Relaxed surfaces of ScTi2Co3 (P4/mmm)

Miller indices refer to the conventional cell with roughly a = 3.0 Å, c = 9.2 Å. A slab's termination, or an adsorbate's site, needn't be the most stable one. Unless it was free, the lattice is the bulk crystal's, which may come from another functional.

A (110) slab (12 Co, 4 Sc and 8 Ti atoms, net moment 1.9 μB), relaxed in RPBE:
24
Lattice="4.3144 0 0 0 9.3137 0 0 0 21.3716" pbc="T T F"
Sc 2.157 0 7.232
Ti 2.157 3.142 7.502
Ti 2.157 6.171 7.502
Co 0 1.788 7.68
Co 0 4.657 7.746
Co 0 7.525 7.68
Sc 0 0 9.561
Co 2.157 1.734 9.557
Ti 0 3.126 9.62
Co 2.157 4.657 9.59
Ti 0 6.187 9.62
Co 2.157 7.58 9.557
Sc 2.157 0 11.811
Co 0 1.734 11.815
Ti 2.157 3.126 11.752
Co 0 4.657 11.781
Ti 2.157 6.187 11.752
Co 0 7.58 11.815
Co 2.157 4.657 13.626
Co 2.157 1.788 13.692
Co 2.157 7.525 13.692
Ti 0 3.142 13.87
Ti 0 6.171 13.87
Sc 0 0 14.14

A (110) slab with OH added as an adsorbate (24 Co, 1 H, 1 O, 8 Sc and 16 Ti atoms, net moment 4 μB), relaxed in RPBE with the first 24 atoms held:
50
Lattice="8.6288 0 0 0 9.3137 0 0 0 21.3716" pbc="T T F"
Sc 2.157 0 5.982
Sc 6.472 0 5.982
Ti 2.157 3.142 6.251
Ti 6.472 3.142 6.251
Ti 2.157 6.171 6.251
Ti 6.472 6.171 6.251
Co 0 1.788 6.43
Co 4.314 1.788 6.43
Co 0 7.525 6.43
Co 4.314 7.525 6.43
Co 0 4.657 6.496
Co 4.314 4.657 6.496
Sc 0 0 8.311
Sc 4.314 0 8.311
Co 2.157 1.734 8.307
Co 6.472 1.734 8.307
Co 2.157 4.657 8.34
Co 6.472 4.657 8.34
Co 2.157 7.58 8.307
Co 6.472 7.58 8.307
Ti 0 3.126 8.37
Ti 4.314 3.126 8.37
Ti 0 6.187 8.37
Ti 4.314 6.187 8.37
Ti 2.158 3.125 10.495
Ti 6.464 3.123 10.497
Co 4.314 4.654 10.523
Co 8.626 4.653 10.528
Ti 2.164 6.179 10.505
Ti 6.47 6.178 10.486
Sc 2.159 0.003 10.565
Sc 6.457 0.001 10.553
Co 4.31 1.735 10.565
Co 8.622 1.735 10.557
Co 0.034 7.593 10.575
Co 4.301 7.562 10.59
Co 2.152 1.799 12.435
Co 6.461 1.789 12.442
Co 2.152 4.647 12.359
Co 6.447 4.67 12.374
Co 6.518 7.498 12.39
Co 1.992 7.553 12.506
Ti 8.62 3.14 12.609
Ti 4.309 3.154 12.617
Ti 8.615 6.165 12.615
Ti 4.333 6.177 12.658
Sc 4.3 0.026 12.921
Sc 8.592 0.012 12.864
O 3.468 7.595 13.948
H 3.144 7.382 14.838

A (110) slab with OH added as an adsorbate (24 Co, 1 H, 1 O, 8 Sc and 16 Ti atoms, net moment 5.3 μB), relaxed in RPBE with the first 24 atoms held:
50
Lattice="8.6288 0 0 0 9.3137 0 0 0 21.3716" pbc="T T F"
Sc 2.157 0 5.982
Sc 6.472 0 5.982
Ti 2.157 3.142 6.251
Ti 6.472 3.142 6.251
Ti 2.157 6.171 6.251
Ti 6.472 6.171 6.251
Co 0 1.788 6.43
Co 4.314 1.788 6.43
Co 0 7.525 6.43
Co 4.314 7.525 6.43
Co 0 4.657 6.496
Co 4.314 4.657 6.496
Sc 0 0 8.311
Sc 4.314 0 8.311
Co 2.157 1.734 8.307
Co 6.472 1.734 8.307
Co 2.157 4.657 8.34
Co 6.472 4.657 8.34
Co 2.157 7.58 8.307
Co 6.472 7.58 8.307
Ti 0 3.126 8.37
Ti 4.314 3.126 8.37
Ti 0 6.187 8.37
Ti 4.314 6.187 8.37
Co 4.314 1.72 10.55
Ti 2.149 3.138 10.494
Ti 6.479 3.138 10.494
Co 0 4.667 10.509
Co 4.314 4.668 10.528
Ti 2.153 6.189 10.496
Ti 6.476 6.189 10.496
Co 0 1.755 10.625
Co 0 7.573 10.56
Co 4.314 7.574 10.559
Sc 2.149 9.308 10.562
Sc 6.48 9.308 10.562
Co 2.295 1.792 12.445
Co 6.334 1.792 12.445
Co 2.129 4.644 12.372
Co 6.499 4.644 12.372
Co 2.162 7.523 12.446
Co 6.467 7.523 12.446
Ti 4.314 3.154 12.615
Ti 0 6.166 12.616
Ti 4.314 6.173 12.615
Ti 0 3.175 12.68
Sc 0 9.266 12.937
Sc 4.314 9.283 12.878
O 0 1.724 14.138
H 0 1.906 15.092

A (110) slab with OH added as an adsorbate (24 Co, 1 H, 1 O, 8 Sc and 16 Ti atoms, net moment 4.1 μB), relaxed in RPBE with the first 24 atoms held:
50
Lattice="8.6288 0 0 0 9.3137 0 0 0 21.3716" pbc="T T F"
Sc 2.157 0 5.982
Sc 6.472 0 5.982
Ti 2.157 3.142 6.251
Ti 6.472 3.142 6.251
Ti 2.157 6.171 6.251
Ti 6.472 6.171 6.251
Co 0 1.788 6.43
Co 4.314 1.788 6.43
Co 0 7.525 6.43
Co 4.314 7.525 6.43
Co 0 4.657 6.496
Co 4.314 4.657 6.496
Sc 0 0 8.311
Sc 4.314 0 8.311
Co 2.157 1.734 8.307
Co 6.472 1.734 8.307
Co 2.157 4.657 8.34
Co 6.472 4.657 8.34
Co 2.157 7.58 8.307
Co 6.472 7.58 8.307
Ti 0 3.126 8.37
Ti 4.314 3.126 8.37
Ti 0 6.187 8.37
Ti 4.314 6.187 8.37
Sc 2.152 0 10.548
Co 8.627 1.729 10.549
Ti 2.146 3.115 10.502
Ti 6.476 3.124 10.495
Co 4.267 4.657 10.542
Ti 2.146 6.199 10.502
Ti 6.477 6.19 10.495
Co 8.627 7.585 10.549
Sc 6.481 0 10.558
Co 4.317 1.725 10.559
Co 0.013 4.657 10.562
Co 4.318 7.589 10.559
Co 6.397 4.657 12.334
Co 2.156 1.756 12.423
Co 6.504 1.801 12.437
Co 2.309 4.657 12.443
Co 6.504 7.513 12.437
Co 2.156 7.558 12.422
Ti 4.322 3.135 12.607
Ti 4.322 6.179 12.607
Ti 8.626 3.117 12.664
Ti 8.626 6.197 12.663
Sc 0.006 0 12.882
Sc 4.32 0 12.871
O 0.794 4.657 13.849
H 1.108 4.661 14.767
